Relaxed surfaces of AgInSeS (Cc)

Miller indices refer to the conventional cell with roughly a = 8.5 Å, b = 8.5 Å, c = 7.1 Å, beta = 125.5°. A slab's termination, or an adsorbate's site, needn't be the most stable one. Unless it was free, the lattice is the bulk crystal's, which may come from another functional.

A (110) slab (6 Ag, 6 In, 6 S and 6 Se atoms), relaxed in r2SCAN+rVV10 with the first 10 atoms held:
24
Lattice="5.9884 0 0 -2.9499 6.467 0 0 0 29.8392" pbc="T T F"
Se 2.182 6.073 11.99
Ag 3.92 4.154 12.524
Se 2.226 2.187 13.258
Ag 3.574 0.089 14.138
S -0.825 4.591 14.691
In 0.696 2.717 15.271
S 5.296 0.746 15.881
In -2.274 5.268 16.596
Se 2.161 3.332 17.315
Ag 3.9 1.413 17.849
Se 1.814 4.756 7.611
Ag -2.313 6.202 8.31
Ag 3.418 3.361 9.057
S 2.313 0.998 9.421
In 0.811 5.434 9.858
S -0.64 3.498 10.576
In 0.71 1.523 11.271
Se -0.781 5.938 18.595
Ag 0.805 4.039 19.538
S -0.679 1.983 19.897
In -2.284 6.442 20.664
In 3.338 2.439 21.247
S 2.278 4.604 21.475
Se 2.256 0.616 22.559

A (010) slab (6 Ag, 6 In, 6 S and 6 Se atoms), relaxed in r2SCAN+rVV10:
24
Lattice="7.108 0 0 -2.1376 6.8393 0 0 0 25.4548" pbc="T T F"
Se 2.443 0.961 6.88
S 4.924 4.287 7.57
In 2.804 3.144 8.011
Ag -1.7 6.737 8.05
Ag 3.174 0.277 9.279
S 1.33 4.471 9.461
In -0.962 3.528 9.571
Se 5.824 0.95 9.691
Ag 2.49 3.398 11.447
S 2.328 0.864 11.628
Se 4.953 4.329 11.745
In 7.076 0.079 11.787
In 3.522 0.079 13.668
Se 1.399 4.329 13.71
S 5.882 0.864 13.827
Ag 6.044 3.398 14.007
Se 2.27 0.95 15.764
In 2.592 3.528 15.883
S 4.884 4.471 15.994
Ag 6.728 0.277 16.176
In -0.75 3.144 17.443
Ag 1.854 6.737 17.404
S 1.37 4.287 17.884
Se 5.997 0.961 18.575

A (110) slab (6 Ag, 6 In, 6 S and 6 Se atoms), relaxed in r2SCAN+rVV10 with the first 10 atoms held:
24
Lattice="5.9884 0 0 -2.9499 6.467 0 0 0 29.8202" pbc="T T F"
Ag 3.594 2.83 11.971
S 2.145 0.865 12.524
In 0.716 5.458 13.104
S -0.672 3.486 13.714
In 0.696 1.542 14.429
Se 2.182 6.073 15.148
Ag 3.92 4.154 15.682
Se 2.226 2.187 16.415
Ag 3.574 0.089 17.296
S -0.825 4.591 17.849
S 2.246 3.614 7.277
S -0.745 6.133 8.203
In 3.285 1.824 8.449
In 0.703 4.32 9.021
Se -0.69 2.271 9.931
Ag 1.023 0.233 10.323
Se 2.207 4.903 11.086
In 0.701 2.737 18.423
S 5.349 0.713 19.003
In -2.173 5.294 19.844
Se 2.361 3.172 20.387
Ag 3.501 0.709 20.6
Ag 0.597 4.463 21.53
Se -1.204 6.036 22.092

A (11-1) slab (6 Ag, 6 In, 6 S and 6 Se atoms), relaxed in r2SCAN+rVV10 with the first 10 atoms held:
24
Lattice="5.9884 0 0 -2.9699 6.4988 0 0 0 29.4597" pbc="T T F"
Se -0.857 3.034 11.663
Ag 3.574 5.071 12.498
S 2.277 0.376 12.96
Ag 0.882 2.371 13.541
S 2.125 4.398 14.425
In 0.676 6.346 14.963
Se -0.812 1.844 15.573
In 3.646 3.798 16.293
Se -0.877 5.825 16.961
Ag 0.535 1.363 17.797
S -0.408 4.113 7.397
Ag 3.749 2.78 8.044
Ag -1.852 5.675 8.621
S 2.047 1.536 9.134
In 0.586 3.563 9.551
Se 2.163 5.53 10.293
In 3.646 1.034 10.993
S 2.286 3.15 18.261
Ag 0.599 4.877 18.953
S 4.92 0.558 19.563
In 3.65 2.624 20.295
In 0.951 0.174 20.863
Se -0.777 4.481 21.158
Se 1.953 2.086 22.126

A (20-1) slab (6 Ag, 6 In, 6 S and 6 Se atoms), relaxed in r2SCAN+rVV10 with the first 8 atoms held:
24
Lattice="7.1453 0 0 -2.1096 6.8267 0 0 0 25.0522" pbc="T T F"
Se 2.015 5.039 11.427
In 4.428 5.963 11.431
S 6.541 1.623 11.487
Ag 1.79 2.352 11.511
In 5.491 2.532 13.545
Se -1.483 5.11 13.541
S 3.117 1.794 13.6
Ag 1.018 6.118 13.625
Se -0.539 1.771 6.729
S 1.945 5.146 7.319
In 1.475 2.787 7.77
Ag 4.152 6.337 7.872
Ag 5.877 2.445 9.132
In 0.814 6.019 9.324
Se 3.212 1.76 9.351
S -1.493 5.087 9.447
Se -0.39 1.55 15.574
In 1.97 2.638 15.65
S 2.134 5.12 15.708
Ag 4.694 5.65 15.99
Ag 5.326 2.961 17.203
In 0.467 6.106 17.218
Se 3.051 1.729 17.813
S -1.451 5.145 18.22
